Relaxed crystal structures

HfNbCo2 (Fm-3m), relaxed in r2SCAN:
{"group": "Fm-3m", "cell": {"a": 6.246}, "sites": [["Hf", "4a", 0, 0, 0], ["Nb", "4b", 0.5, 0.5, 0.5], ["Co", "8c", 0.25, 0.25, 0.25]]}

Hf2Nb3Co5 (R-3m), relaxed in r2SCAN:
{"group": "R-3m", "cell": {"a": 4.402, "c": 27.016}, "sites": [["Nb", "3a", 0, 0, 0], ["Nb", "6c", 0, 0, 0.1987], ["Hf", "6c", 0, 0, 0.3997], ["Co", "6c", 0, 0, 0.1011], ["Co", "6c", 0, 0, 0.2992], ["Co", "3b", 0, 0, 0.5]]}

Hf2NbCo3 (P-3m1), relaxed in r2SCAN:
{"group": "P-3m1", "cell": {"a": 4.435, "c": 5.433}, "sites": [["Nb", "1a", 0, 0, 0], ["Hf", "2d", "1/3", "2/3", 0.3279], ["Co", "1b", 0, 0, 0.5], ["Co", "2d", "1/3", "2/3", 0.8353]]}

HfFeCo2 (Fm-3m), relaxed in r2SCAN:
{"group": "Fm-3m", "cell": {"a": 6.029}, "sites": [["Hf", "4a", 0, 0, 0], ["Fe", "4b", 0.5, 0.5, 0.5], ["Co", "8c", 0.25, 0.25, 0.25]]}

HfVCo2 (Fm-3m), relaxed in r2SCAN:
{"group": "Fm-3m", "cell": {"a": 6.075}, "sites": [["Hf", "4a", 0, 0, 0], ["V", "4b", 0.5, 0.5, 0.5], ["Co", "8c", 0.25, 0.25, 0.25]]}

HfTaCo2 (Fm-3m), relaxed in PBEsol:
{"group": "Fm-3m", "cell": {"a": 6.145}, "sites": [["Hf", "4a", 0, 0, 0], ["Ta", "4b", 0.5, 0.5, 0.5], ["Co", "8c", 0.25, 0.25, 0.25]]}
